Relaxed surfaces of ZnSnAsP (I212121)

Miller indices refer to the conventional cell with roughly a = 5.7 Å, b = 5.7 Å, c = 11.5 Å. A slab's termination, or an adsorbate's site, needn't be the most stable one. Unless it was free, the lattice is the bulk crystal's, which may come from another functional.

A (001) slab (12 As, 12 P, 12 Sn and 12 Zn atoms), relaxed in r2SCAN+rVV10:
48
Lattice="5.7429 0 0 0 11.4288 0 0 0 31.5558" pbc="T T F"
As 0.602 1.939 7.082
As 2.28 3.787 7.082
Sn 4.303 8.576 8.354
Sn 4.311 2.859 8.531
Zn 1.133 0.441 8.898
Zn 1.739 5.277 8.901
P 2.809 7.133 9.915
P 0.06 10.013 9.912
P 2.895 1.395 10.078
P 5.724 4.32 10.083
Zn 1.44 2.855 11.314
Zn 1.432 8.573 11.258
Sn 4.274 5.774 11.5
Sn 4.34 11.369 11.501
As 0.038 1.584 12.898
As 2.842 4.124 12.899
As 0.012 7.371 12.893
As 2.848 9.78 12.892
Sn 1.417 5.726 14.349
Zn 4.313 2.849 14.407
Sn 1.452 11.418 14.369
Zn 4.299 8.579 14.454
P 2.999 1.429 15.778
P 5.631 4.281 15.765
P 2.962 7.143 15.778
P 5.631 10.005 15.791
Zn 4.313 0.008 17.148
Zn 4.299 5.707 17.101
Sn 1.452 2.868 17.187
Sn 1.417 8.561 17.207
As 0.038 1.273 18.658
As 2.848 4.506 18.664
As 0.012 6.915 18.663
As 2.842 10.163 18.657
Sn 4.34 2.917 20.055
Sn 4.274 8.512 20.056
Zn 1.44 0.002 20.242
Zn 1.432 5.714 20.298
P 2.895 1.462 21.478
P 5.724 9.966 21.473
P 0.06 4.273 21.643
P 2.809 7.153 21.641
Zn 1.133 2.416 22.658
Zn 1.739 9.009 22.655
Sn 4.311 11.427 23.025
Sn 4.303 5.71 23.202
As 0.602 0.918 24.474
As 2.28 10.499 24.473

A (001) slab (12 As, 12 P, 12 Sn and 12 Zn atoms), relaxed in r2SCAN+rVV10 with the first 24 atoms held:
48
Lattice="8.1016 0 0 0.0403 8.1015 0 0 0 31.4687" pbc="T T F"
Sn 1.018 1.013 12.811
Sn 5.089 5.063 12.811
Zn 5.069 1.013 12.899
Zn 1.038 5.063 12.899
P 5.009 2.969 14.237
P 1.098 3.108 14.237
P 0.978 7.019 14.237
P 5.169 7.158 14.237
Zn 3.053 3.038 15.576
Zn 7.124 7.089 15.576
Sn 7.104 3.038 15.663
Sn 3.073 7.089 15.663
As 7.216 0.891 17.116
As 2.922 1.135 17.116
As 3.185 4.941 17.116
As 6.993 5.186 17.116
Sn 5.069 1.013 18.57
Sn 1.038 5.063 18.57
Zn 1.018 1.013 18.657
Zn 5.089 5.063 18.657
P 0.958 2.969 19.996
P 5.148 3.108 19.996
P 5.029 7.019 19.996
P 1.118 7.158 19.996
Zn 1.017 1.012 8.09
Zn 5.089 5.063 8.091
P 5.131 2.856 8.433
P 0.976 3.219 8.433
P 1.1 6.907 8.432
P 5.047 7.27 8.431
Zn 7.105 3.037 9.754
Zn 3.073 7.088 9.752
Sn 3.054 3.037 9.852
Sn 7.124 7.088 9.85
As 3.163 0.883 11.373
As 6.974 1.14 11.373
As 7.233 4.935 11.373
As 2.944 5.192 11.373
Zn 7.077 2.799 21.256
Zn 3.081 6.998 21.32
Sn 7.066 6.966 21.43
Sn 3.1 3.09 21.477
As 3.319 0.863 22.887
As 7.297 1.046 22.935
As 3.52 5.206 22.967
As 5.947 5.325 23.279
Sn 1.319 7.884 24.052
Sn 5.399 7.907 24.448

A (100) slab (8 As, 8 P, 8 Sn and 8 Zn atoms), relaxed in r2SCAN+rVV10:
32
Lattice="5.7429 0 0 0 11.5172 0 0 0 26.0536" pbc="T T F"
As 3.737 2.398 7.192
P 5.336 0.674 7.34
Sn 1.583 1.591 8.749
Sn 4.749 4.479 8.729
Zn 4.585 10.679 8.93
Zn 0.906 6.444 9.162
As 5.662 8.617 9.825
P 2.839 5.575 10.127
P 2.873 11.497 10.231
As 0.11 2.892 10.47
Sn 4.215 7.163 11.536
Zn 4.345 1.317 11.569
Sn 1.343 10.029 11.569
Zn 1.513 4.4 11.705
As 2.952 2.842 12.904
P 5.646 0.013 13.05
P 0.097 5.772 13.004
As 2.791 8.601 13.149
Zn 4.23 10.159 14.348
Sn 1.528 1.405 14.517
Sn 4.4 4.27 14.485
Zn 1.398 7.076 14.485
As 5.633 8.651 15.584
P 2.87 5.739 15.822
P 2.904 11.333 15.927
As 0.081 2.858 16.228
Zn 4.837 0.685 16.892
Zn 1.158 4.92 17.124
Sn 4.16 7.35 17.305
Sn 0.994 10.237 17.325
P 0.407 6.433 18.713
As 2.006 8.157 18.862

A (110) slab (6 As, 6 P, 6 Sn and 6 Zn atoms), relaxed in r2SCAN+rVV10 with the first 8 atoms held:
24
Lattice="7.0406 0 0 -2.3794 6.6264 0 0 0 24.5986" pbc="T T F"
As 4.036 0.733 11.191
Zn 1.68 0.062 11.313
Sn 4.082 3.325 11.313
As -0.534 4.245 11.435
P 0.62 0.881 13.269
Zn 0.65 3.251 13.338
Sn 2.91 6.614 13.338
P 2.87 4.08 13.408
As 4.321 0.822 6.957
As -0.552 4.019 7.029
Sn -0.25 6.496 7.713
Zn 4.342 3.08 7.772
Zn 2.878 6.622 9.135
P 2.952 4.228 9.236
Sn 0.593 3.295 9.263
P 0.48 0.765 9.366
As -0.746 4.016 15.264
Zn 3.905 3.386 15.447
Sn -0.62 6.607 15.363
As 4.172 0.929 15.495
Sn 0.938 3.124 16.995
Zn 3.244 6.294 16.976
P 0.657 0.687 17.517
P 3.101 4.062 17.593

A (121) slab (10 As, 10 P, 10 Sn and 10 Zn atoms), relaxed in r2SCAN+rVV10 with the first 15 atoms held:
40
Lattice="7.0406 0 0 -0.0604 10.718 0 0 0 26.5717" pbc="T T F"
P 5.189 8.77 11.068
Zn 2.969 7.976 11.318
As 4.164 2.042 11.684
Sn 1.74 1.144 11.919
P 2.939 5.756 12.149
Sn 0.567 4.955 12.551
As 1.633 9.416 12.785
Zn 6.318 8.841 13.152
P 0.528 2.635 13.573
Zn 5.349 1.841 13.822
As 6.483 6.625 14.189
Sn 4.059 5.727 14.423
P 5.258 10.339 14.653
Sn 2.886 9.538 15.055
As 4.013 3.281 15.29
P 4.935 8.016 7.29
As 4.336 10.304 7.53
Sn 3.051 6.501 8.073
P 3.116 4.078 8.301
Zn 2.14 10.432 8.571
Zn 1.042 3.549 9.142
As 1.574 8.191 9.225
Sn 6.231 7.277 9.408
P 0.701 1.221 9.577
Sn 5.297 0.312 9.948
As 6.31 4.797 10.22
Zn 3.909 4.239 10.586
Zn 1.663 2.791 15.639
P 2.812 7.214 16.076
Zn 0.503 6.51 16.442
As 1.636 0.499 16.557
Sn 6.254 10.148 17.034
P 0.597 4.21 17.128
Sn 5.26 3.479 17.606
Zn 4.385 6.902 17.827
Zn 3.368 0.71 18.081
As 6.529 7.886 18.215
P 5.439 1.162 18.724
As 4.099 5.01 19.361
Sn 1.453 5.058 19.388

A (010) slab (8 As, 8 P, 8 Sn and 8 Zn atoms), relaxed in r2SCAN+rVV10:
32
Lattice="5.7144 0 0 0 11.5172 0 0 0 25.963" pbc="T T F"
As 4.746 9.378 7.141
P 0.65 11.116 7.253
Sn 5.224 1.542 8.643
Sn 2.723 10.247 8.688
Zn 5.3 7.694 8.83
Zn 3.49 3.669 9.079
P 4.382 5.732 9.881
As 1.504 2.678 10.013
As 1.357 8.59 10.162
P 4.149 0.014 10.353
Sn 0.131 4.315 11.496
Sn 2.933 7.092 11.537
Zn 5.656 10.136 11.497
Zn 2.751 1.334 11.641
As 4.131 2.888 12.947
P 1.336 11.46 12.899
As 4.44 8.647 13.016
P 1.521 5.701 13.064
Zn 0.107 7.092 14.322
Sn 5.638 1.333 14.426
Zn 2.916 4.377 14.466
Sn 2.726 10.073 14.467
P 4.423 5.772 15.61
As 1.5 2.831 15.801
As 1.353 8.437 15.95
P 4.19 11.49 16.082
Zn 5.082 9.427 16.884
Zn 3.272 1.936 17.133
Sn 0.135 4.488 17.275
Sn 3.348 7.301 17.32
P 2.207 5.357 18.71
As 3.826 3.619 18.822

A (101) slab (12 As, 12 P, 12 Sn and 12 Zn atoms), relaxed in r2SCAN+rVV10 with the first 22 atoms held:
48
Lattice="7.0406 0 0 -2.3562 10.4872 0 0 0 29.6369" pbc="T T F"
Zn 1.68 0.822 11.574
Zn 4.023 6.065 11.574
P 6.501 0.349 12.259
P 1.803 5.593 12.259
Zn 5.372 2.318 12.944
Zn 0.673 7.561 12.944
As 3.016 1.798 13.384
As 5.359 7.041 13.384
Sn 1.763 3.93 14.172
Sn 4.105 9.173 14.172
P -0.608 3.309 14.818
P 1.734 8.552 14.818
Sn 2.97 0.246 15.465
Sn 5.312 5.489 15.465
As 2.888 5 16.253
As -1.81 10.243 16.253
Zn 6.402 1.858 16.693
Zn 1.704 7.101 16.693
P 4.182 1.385 17.378
P -0.516 6.628 17.378
Zn 3.053 3.354 18.063
Zn -1.646 8.597 18.063
P 0.442 9.955 7.208
As 4.712 0.661 8.005
As 0.58 5.851 8.096
Zn 1.476 0.979 8.214
Zn 2.924 6.114 8.537
Sn 3.88 3.3 8.805
Sn -0.321 8.163 8.987
P 4.236 7.642 9.666
P 1.688 2.45 9.886
Sn 2.911 9.796 10.276
Sn 0.412 4.565 10.371
As 5.084 3.895 11.098
As 0.559 9.2 11.178
As 3.061 8.056 18.411
As 0.638 2.783 18.556
Sn 2.011 10.215 19.304
Sn -0.519 4.979 19.366
P -0.384 9.623 19.807
P 4.031 4.514 19.985
Sn 2.842 6.741 20.617
Sn 0.875 1.214 20.688
Zn 2.829 2.902 21.138
Zn -0.873 7.953 21.326
As 0.505 5.953 21.569
As 5.663 0.038 21.692
P 4.038 8.356 22.231

A (102) slab (12 As, 12 P, 12 Sn and 12 Zn atoms), relaxed in r2SCAN+rVV10:
48
Lattice="5.7429 0 0 0 16.2254 0 0 0 24.6653" pbc="T T F"
As 3.045 13.104 6.937
As 2.923 5.169 7.004
P 2.874 9.071 7.045
P 2.958 0.961 7.11
Zn 1.857 11.079 7.618
Zn 1.693 7.204 7.728
Sn 1.714 15.081 7.691
Sn 1.736 3.017 7.758
Sn 4.193 9.133 9.133
As 5.654 11.304 9.097
Zn 4.243 0.916 9.161
Zn 4.115 13.233 9.211
Sn 4.218 5.154 9.297
P 0.013 7.134 9.329
P 5.541 15.174 9.313
As 5.601 2.938 9.484
As 2.776 1.141 11.156
P 2.681 5.1 11.329
Zn 1.352 7.077 11.295
Sn 1.32 11.167 11.297
P 2.874 13.189 11.262
As 2.823 9.046 11.381
Sn 1.338 15.202 11.352
Zn 1.362 3.14 11.472
Zn 4.233 13.148 13.194
Sn 4.21 1.086 13.313
As 5.695 7.242 13.285
P 5.553 11.188 13.336
P 0.003 3.098 13.403
Sn 4.191 5.121 13.368
Zn 4.223 9.211 13.37
As 5.648 15.147 13.509
As 2.729 13.35 15.181
P 2.885 9.154 15.336
P 2.669 1.114 15.352
Sn 1.346 11.134 15.369
Zn 1.243 3.055 15.455
Sn 1.321 7.155 15.532
Zn 1.372 15.372 15.504
As 2.783 4.984 15.568
Zn 4.564 9.084 16.937
Sn 4.607 13.271 16.908
Sn 4.586 1.207 16.975
Zn 4.729 5.209 17.048
P 0.003 7.217 17.621
P 0.087 15.327 17.555
As 0.173 3.184 17.729
As 0.051 11.119 17.661

A (013) slab (16 As, 16 P, 16 Sn and 16 Zn atoms), relaxed in r2SCAN+rVV10:
64
Lattice="5.7144 0 0 0 20.7238 0 0 0 27.0465" pbc="T T F"
As 3.489 19.953 7.58
P 1.57 4.711 7.675
P 4.232 15.385 7.873
Sn 0.716 7.14 7.984
As 4.328 11.23 8.294
Sn 2.954 17.519 8.272
Zn 0.622 2.798 8.539
As 1.537 0.42 8.687
Zn 3.201 13.364 8.68
P 4.252 7.276 9.324
Zn 3.097 9.416 9.317
Zn 5.428 19.6 9.361
Sn 3.016 5.085 9.688
P 1.104 17.726 9.897
Sn 5.579 15.55 10.022
As 4.523 2.98 10.224
As 1.475 13.558 10.376
Sn 5.562 11.522 10.54
Sn 2.808 1.088 10.887
P 1.363 9.491 10.919
Zn 0.005 7.558 11.218
P 4.232 19.819 11.356
As 1.312 5.481 11.67
Zn 2.729 18.004 11.683
As 3.996 15.929 12.054
Zn 0.004 3.499 12.315
Zn 2.724 13.87 12.485
P 4.204 12.019 12.673
P 1.399 1.677 12.898
Sn 2.766 9.962 12.986
As 4.401 7.932 13.267
Sn 5.689 20.345 13.338
Sn 2.832 5.914 13.708
As 1.544 18.328 13.779
P 4.256 3.859 14.148
Sn 5.623 16.297 14.06
P 1.347 14.241 14.373
Zn 5.581 12.389 14.561
Zn 2.861 2.036 14.732
As 1.139 10.33 14.993
As 4.169 0.055 15.376
Zn 5.586 8.255 15.363
P 1.374 6.44 15.691
Zn 2.862 18.701 15.829
P 4.22 16.768 16.127
Sn 5.665 4.447 16.16
Sn 2.705 14.737 16.506
As 4.332 12.701 16.67
As 1.665 2.555 16.822
Sn 2.722 10.709 17.025
P 3.961 8.533 17.149
Sn 0.159 0.451 17.358
Zn 2.571 6.659 17.685
Zn 0.239 16.843 17.729
P 1.395 18.984 17.722
As 4.394 5.116 18.36
Zn 0.344 12.895 18.366
Zn 3.479 2.738 18.508
Sn 0.097 8.74 18.775
As 1.471 15.029 18.753
Sn 3.573 19.12 19.063
P 1.375 10.874 19.174
P 4.427 0.824 19.372
As 0.632 6.306 19.466

A (012) slab (12 As, 12 P, 12 Sn and 12 Zn atoms), relaxed in r2SCAN+rVV10:
48
Lattice="5.7144 0 0 0 16.2656 0 0 0 24.5889" pbc="T T F"
As 1.466 12.166 6.849
As 1.584 4.062 6.962
P 1.503 8.28 6.998
P 1.472 16.251 7.08
Zn 0.277 10.195 7.625
Zn 0.385 14.189 7.578
Sn 0.226 2.026 7.729
Sn 0.367 6.257 7.652
Zn 2.739 8.229 9.042
P 4.195 10.095 9.144
Sn 2.707 12.16 9.094
Zn 2.737 4.024 9.234
As 4.034 6.11 9.233
Sn 2.8 16.22 9.245
As 4.368 14.174 9.269
P 4.132 2.12 9.417
P 1.318 4.007 11.163
As 1.51 8.13 11.218
Sn 5.616 10.194 11.248
Zn 5.643 2.085 11.293
Sn 5.603 6.1 11.341
P 1.367 12.258 11.291
As 1.177 16.241 11.283
Zn 5.614 14.123 11.39
Sn 2.746 4.038 13.248
Zn 2.757 12.281 13.199
Zn 2.785 8.053 13.296
As 4.035 10.163 13.306
P 4.224 14.146 13.298
Sn 2.758 16.21 13.341
As 4.367 2.008 13.371
P 4.175 6.131 13.426
P 1.275 8.019 15.172
Sn 5.657 10.184 15.344
As 1.511 12.23 15.32
P 1.338 0.043 15.445
As 1.176 4.028 15.356
Zn 5.594 6.115 15.355
Zn 5.597 1.909 15.547
Sn 5.564 14.244 15.495
Sn 3.224 3.882 16.937
Sn 3.084 8.113 16.86
Zn 3.242 12.215 17.011
Zn 3.135 16.209 16.964
P 4.329 10.153 17.509
P 4.36 1.859 17.591
As 4.441 6.076 17.627
As 4.323 14.238 17.739

A (101) slab (12 As, 12 P, 12 Sn and 12 Zn atoms), relaxed in r2SCAN+rVV10 with the first 20 atoms held:
48
Lattice="5.7429 0 0 0 12.8569 0 0 0 28.9521" pbc="T T F"
Zn 4.307 1.199 11.574
Zn 1.436 7.627 11.574
P 2.773 5.794 12.259
P 5.644 12.222 12.259
Zn 1.436 3.96 12.944
Zn 4.307 10.388 12.944
As 2.871 2.021 13.384
As 0 8.449 13.384
Sn 1.436 0.007 14.172
Sn 4.307 6.436 14.172
P 0.099 4.524 14.818
P 2.97 10.952 14.818
Sn 4.307 2.612 15.465
Sn 1.436 9.04 15.465
As 0 0.598 16.253
As 2.871 7.026 16.253
Zn 1.436 5.088 16.693
Zn 4.307 11.516 16.693
P 2.773 3.254 17.378
P 5.644 9.682 17.378
P 0.261 1.586 6.954
P 2.266 8.784 7.4
As 0.629 10.403 7.954
As 2.923 4.584 8.085
Zn 4.389 0.794 8.211
Zn 1.681 6.691 8.299
Sn 1.342 2.627 8.922
Sn 4.273 8.999 9.007
P 2.829 0.673 9.815
P 5.68 7.02 9.788
Sn 4.2 5.065 10.297
Sn 1.404 11.456 10.3
As 5.736 3.141 11.116
As 2.931 9.569 11.177
Zn 1.521 1.339 18.033
Zn 4.388 7.772 18.028
As 0.122 5.91 18.606
As 3.002 12.336 18.613
Sn 4.313 3.945 19.276
Sn 1.434 10.384 19.282
P 5.737 1.877 19.802
P 2.868 8.313 19.799
Sn 1.319 6.542 20.935
Sn 4.167 0.123 20.964
Zn 1.524 3.004 20.99
Zn 4.396 9.437 20.992
As 3.127 4.592 21.536
As 0.251 11.024 21.542

A (101) slab (12 As, 12 P, 12 Sn and 12 Zn atoms), relaxed in r2SCAN+rVV10 with the first 20 atoms held:
48
Lattice="5.7429 0 0 0 12.8569 0 0 0 28.9521" pbc="T T F"
Zn 4.307 1.199 11.574
Zn 1.436 7.627 11.574
P 2.773 5.794 12.259
P 5.644 12.222 12.259
Zn 1.436 3.96 12.944
Zn 4.307 10.388 12.944
As 2.871 2.021 13.384
As 0 8.449 13.384
Sn 1.436 0.007 14.172
Sn 4.307 6.436 14.172
P 0.099 4.524 14.818
P 2.97 10.952 14.818
Sn 4.307 2.612 15.465
Sn 1.436 9.04 15.465
As 0 0.598 16.253
As 2.871 7.026 16.253
Zn 1.436 5.088 16.693
Zn 4.307 11.516 16.693
P 2.773 3.254 17.378
P 5.644 9.682 17.378
P 0.321 1.486 6.971
P 2.262 8.776 7.405
As 0.633 10.405 7.957
As 2.927 4.587 8.075
Zn 4.407 0.771 8.222
Zn 1.671 6.681 8.302
Sn 1.349 2.628 8.918
Sn 4.27 9.001 9.009
P 2.832 0.677 9.814
P 5.675 7.023 9.789
Sn 4.196 5.066 10.294
Sn 1.406 11.462 10.301
As 5.736 3.141 11.109
As 2.928 9.572 11.178
Zn 1.52 1.342 18.03
Zn 4.388 7.771 18.027
As 0.121 5.909 18.606
As 2.997 12.337 18.61
Sn 4.307 3.949 19.279
Sn 1.435 10.38 19.28
P 5.737 1.88 19.795
P 2.866 8.31 19.796
Sn 1.308 6.545 20.942
Sn 4.175 0.12 20.95
Zn 1.521 3.002 20.99
Zn 4.393 9.432 20.99
As 3.121 4.588 21.541
As 0.249 11.018 21.543

A (101) slab (12 As, 12 P, 12 Sn and 12 Zn atoms), relaxed in r2SCAN+rVV10 with the first 22 atoms held:
48
Lattice="5.7429 0 0 0 12.8569 0 0 0 29.6369" pbc="T T F"
As 0 0.598 11.818
As 2.871 7.026 11.818
Zn 1.436 5.088 12.259
Zn 4.307 11.516 12.259
P 2.773 3.254 12.944
P 5.644 9.682 12.944
Zn 1.436 1.42 13.629
Zn 4.307 7.848 13.629
As 0 5.91 14.069
As 2.871 12.338 14.069
Sn 4.307 3.896 14.857
Sn 1.436 10.324 14.857
P 0.099 1.984 15.503
P 2.97 8.412 15.503
Sn 4.307 0.072 16.149
Sn 1.436 6.5 16.149
As 2.871 4.486 16.937
As 0 10.915 16.937
Zn 1.436 2.548 17.378
Zn 4.307 8.976 17.378
P 2.773 0.714 18.063
P 5.644 7.142 18.063
P 0.198 12.082 7.618
P 2.24 6.502 7.912
Zn 4.416 0.798 8.01
Zn 1.589 4.485 8.82
As 0.362 8.126 8.754
Zn 4.752 10.458 8.779
As 2.737 2.181 8.9
Sn 4.166 6.533 9.642
Sn 1.431 12.818 9.704
P 3.026 10.87 10.335
P 5.668 4.566 10.402
Sn 4.263 2.594 11.037
Sn 1.415 8.987 11.033
Zn 4.433 5.225 18.716
Zn 1.481 11.704 18.756
As 0.204 3.391 19.338
As 2.84 9.765 19.279
Sn 4.357 1.387 19.984
Sn 1.315 7.752 20.043
P 5.686 12.103 20.505
P 3.278 6.146 20.58
Zn 1.474 0.47 21.608
Sn 1.569 4.185 21.646
Sn 4.021 10.191 21.621
As 4.914 7.413 21.769
As 3.125 1.993 22.216

A (101) slab (12 As, 12 P, 12 Sn and 12 Zn atoms), relaxed in r2SCAN+rVV10 with the first 22 atoms held:
48
Lattice="5.7429 0 0 0 12.8569 0 0 0 29.6369" pbc="T T F"
As 0 0.598 11.818
As 2.871 7.026 11.818
Zn 1.436 5.088 12.259
Zn 4.307 11.516 12.259
P 2.773 3.254 12.944
P 5.644 9.682 12.944
Zn 1.436 1.42 13.629
Zn 4.307 7.848 13.629
As 0 5.91 14.069
As 2.871 12.338 14.069
Sn 4.307 3.896 14.857
Sn 1.436 10.324 14.857
P 0.099 1.984 15.503
P 2.97 8.412 15.503
Sn 4.307 0.072 16.149
Sn 1.436 6.5 16.149
As 2.871 4.486 16.937
As 0 10.915 16.937
Zn 1.436 2.548 17.378
Zn 4.307 8.976 17.378
P 2.773 0.714 18.063
P 5.644 7.142 18.063
P 0.195 12.073 7.627
P 2.31 6.441 7.898
Zn 4.416 0.786 8.02
Zn 1.607 4.467 8.824
As 0.328 8.166 8.762
Zn 4.754 10.433 8.79
As 2.739 2.164 8.913
Sn 4.179 6.531 9.642
Sn 1.427 12.81 9.708
P 3.02 10.878 10.342
P 5.683 4.567 10.404
Sn 4.27 2.597 11.038
Sn 1.413 8.988 11.026
Zn 4.429 5.228 18.709
Zn 1.475 11.704 18.755
As 0.196 3.392 19.336
As 2.841 9.767 19.283
Sn 4.354 1.38 19.982
Sn 1.309 7.759 20.044
P 5.686 12.1 20.521
P 3.28 6.155 20.576
Zn 1.467 0.479 21.615
Sn 1.589 4.184 21.612
Sn 4.017 10.182 21.632
As 4.916 7.402 21.779
As 3.125 2.001 22.218

A (100) slab (8 As, 8 P, 8 Sn and 8 Zn atoms), relaxed in r2SCAN+rVV10:
32
Lattice="5.7429 0 0 0 11.5172 0 0 0 25.7088" pbc="T T F"
Sn 2.066 11.211 6.81
Zn 1.403 4.28 8.155
As 3.044 2.618 8.311
P 5.629 5.884 8.367
As 2.188 9.341 8.651
P 0.456 10.967 8.812
Sn 4.373 4.341 9.912
Zn 1.225 7.047 9.937
Zn 4.117 10.15 10.007
Sn 1.535 1.378 10.103
As 5.613 8.634 11.25
P 2.778 5.807 11.285
P 3.054 0.043 11.582
As 5.728 2.839 11.587
Zn 1.498 4.406 12.683
Sn 1.371 10.117 12.829
Sn 4.242 7.159 12.879
Zn 4.369 1.353 13.026
As 2.857 2.92 14.121
P 0.182 5.716 14.127
P 5.65 11.469 14.424
As 2.742 8.642 14.459
Sn 4.407 4.38 15.605
Zn 1.245 7.126 15.702
Sn 1.502 1.418 15.797
Zn 4.097 10.229 15.772
P 3.327 6.309 16.897
As 5.059 7.935 17.058
P 2.758 11.392 17.342
As 0.172 3.14 17.398
Zn 4.274 1.478 17.554
Sn 4.937 6.065 18.899

A (121) slab (20 As, 20 P, 20 Sn and 20 Zn atoms), relaxed in r2SCAN+rVV10 with the first 32 atoms held:
80
Lattice="10.7182 0 0 0.0794 14.081 0 0 0 26.8018" pbc="T T F"
P 8.78 1.802 11.068
P 8.82 8.843 11.068
Zn 7.998 4.026 11.318
Zn 8.038 11.067 11.318
As 2.058 2.865 11.684
As 2.098 9.905 11.684
Sn 1.174 5.294 11.919
Sn 1.214 12.335 11.919
P 5.779 4.069 12.149
P 5.818 11.11 12.149
Sn 4.991 6.445 12.551
Sn 5.031 13.486 12.551
As 9.446 5.354 12.785
As 9.486 12.395 12.785
Zn 8.845 0.672 13.152
Zn 8.885 7.713 13.152
P 2.671 6.498 13.573
P 2.711 13.538 13.573
Zn 1.85 1.682 13.822
Zn 1.89 8.722 13.822
As 6.628 0.52 14.189
As 6.668 7.561 14.189
Sn 5.744 2.949 14.423
Sn 5.784 9.99 14.423
P 10.349 1.724 14.653
P 10.388 8.765 14.653
Sn 9.561 4.1 15.055
Sn 9.601 11.141 15.055
As 3.298 3.009 15.29
As 3.338 10.05 15.29
Zn 2.737 5.368 15.656
Zn 2.776 12.409 15.656
P 8.038 2.064 7.382
Sn 6.263 10.522 7.413
As 10.305 2.727 7.584
As 1.557 10.172 7.791
Sn 6.541 3.941 8.209
P 4.104 3.896 8.344
P 3.734 11.006 8.532
Zn 10.317 4.926 8.633
Zn 10.633 11.863 8.597
As 8.155 11.985 8.987
As 8.11 5.629 9.247
Zn 3.56 5.97 9.191
Sn 7.182 8.118 9.243
Zn 3.463 13.157 9.24
Sn 7.477 0.457 9.362
P 1.225 6.337 9.592
P 1.192 13.542 9.677
Sn 0.493 8.839 9.931
Sn 0.308 1.852 9.989
As 4.95 0.642 10.203
As 4.811 7.728 10.301
Zn 4.281 3.034 10.58
Zn 4.25 10.115 10.662
P 7.224 4.146 16.122
P 7.273 11.134 16.087
Zn 6.569 13.432 16.235
Zn 6.396 6.513 16.437
As 0.475 5.416 16.613
As 0.564 12.256 16.756
Sn 10.42 0.622 16.914
Sn 10.099 7.802 17.028
P 4.039 6.555 17.202
P 4.386 13.462 17.164
Sn 3.569 1.818 17.647
Sn 3.159 8.966 17.673
Zn 6.953 9.516 17.8
As 8.001 0.416 17.866
Zn 6.918 2.66 17.958
Zn 0.73 3.645 18.077
As 7.862 7.376 18.229
Zn 10.029 11.069 18.508
P 1.235 1.58 18.73
P 0.735 9.048 18.735
Sn 5.689 12.07 18.872
As 5.058 3.006 19.434
Sn 5.048 5.704 19.389
As 5.048 9.679 19.437
P 8.157 12.697 19.397

A (110) slab (10 As, 10 P, 10 Sn and 10 Zn atoms), relaxed in r2SCAN+rVV10 with the first 16 atoms held:
40
Lattice="7.0406 0 0 -2.3794 6.6264 0 0 0 32.7001" pbc="T T F"
P 0.62 0.881 13.269
Zn 0.65 3.251 13.338
Sn 2.91 6.614 13.338
P 2.87 4.08 13.408
As -0.686 4.03 15.241
Zn 3.999 3.359 15.364
Sn -0.639 6.622 15.364
As 4.164 0.915 15.486
P 2.939 4.178 17.32
Sn 0.567 3.285 17.389
Zn 2.969 6.548 17.389
P 0.528 0.751 17.459
As 4.013 0.7 19.292
Zn 1.657 0.029 19.414
Sn 4.059 3.292 19.414
As -0.557 4.212 19.537
As 4.335 0.817 6.943
As -0.535 4.006 7.013
Sn -0.224 6.478 7.714
Zn 4.363 3.069 7.776
Zn 2.91 6.609 9.109
Sn 0.618 3.277 9.241
P 2.975 4.219 9.244
P 0.506 0.748 9.373
As 4.061 0.732 11.158
Zn 1.698 0.043 11.341
Sn 4.096 3.329 11.336
As -0.507 4.221 11.41
P 0.617 0.842 21.36
Zn 0.625 3.208 21.433
Sn 2.9 6.592 21.435
P 2.851 4.051 21.519
As -0.762 3.983 23.361
Sn -0.629 6.575 23.46
As 4.163 0.896 23.597
Zn 3.891 3.352 23.554
Sn 0.92 3.09 25.094
Zn 3.231 6.261 25.078
P 0.647 0.652 25.613
P 3.082 4.031 25.696

A (100) slab (12 As, 12 P, 12 Sn and 12 Zn atoms), relaxed in r2SCAN+rVV10 with the first 20 atoms held:
48
Lattice="5.7429 0 0 0 11.5172 0 0 0 31.768" pbc="T T F"
As 2.871 2.879 12.854
P 5.644 0 13.027
P 0.099 5.759 13.027
As 2.871 8.638 13.199
Sn 1.436 1.426 14.455
Sn 4.307 4.333 14.455
Zn 1.436 7.097 14.455
Zn 4.307 10.179 14.455
As 0 8.638 15.712
P 2.97 0 15.884
P 2.773 5.759 15.884
As 0 2.879 16.056
Zn 4.307 1.338 17.313
Zn 1.436 4.42 17.313
Sn 4.307 7.184 17.313
Sn 1.436 10.092 17.313
As 2.871 2.879 18.569
P 5.644 0 18.741
P 0.099 5.759 18.741
As 2.871 8.638 18.914
As 3.719 2.41 7.183
P 5.322 0.691 7.34
Sn 1.568 1.607 8.745
Sn 4.727 4.493 8.726
Zn 4.601 10.702 8.952
Zn 0.897 6.456 9.153
As 5.693 8.642 9.844
P 2.841 5.626 10.125
P 2.869 0.001 10.227
As 0.084 2.902 10.459
Zn 4.315 1.343 11.587
Sn 4.254 7.185 11.554
Sn 1.39 10.032 11.59
Zn 1.478 4.438 11.656
Zn 4.265 10.196 20.112
Sn 1.489 1.426 20.214
Sn 4.353 4.274 20.178
Zn 1.428 7.102 20.181
As 5.659 8.661 21.309
P 2.874 5.76 21.541
P 2.902 11.385 21.643
As 0.049 2.883 21.924
Zn 4.846 0.697 22.615
Zn 1.142 4.944 22.816
Sn 4.175 7.366 23.023
Sn 1.016 10.251 23.042
P 0.42 6.45 24.428
As 2.024 8.168 24.585
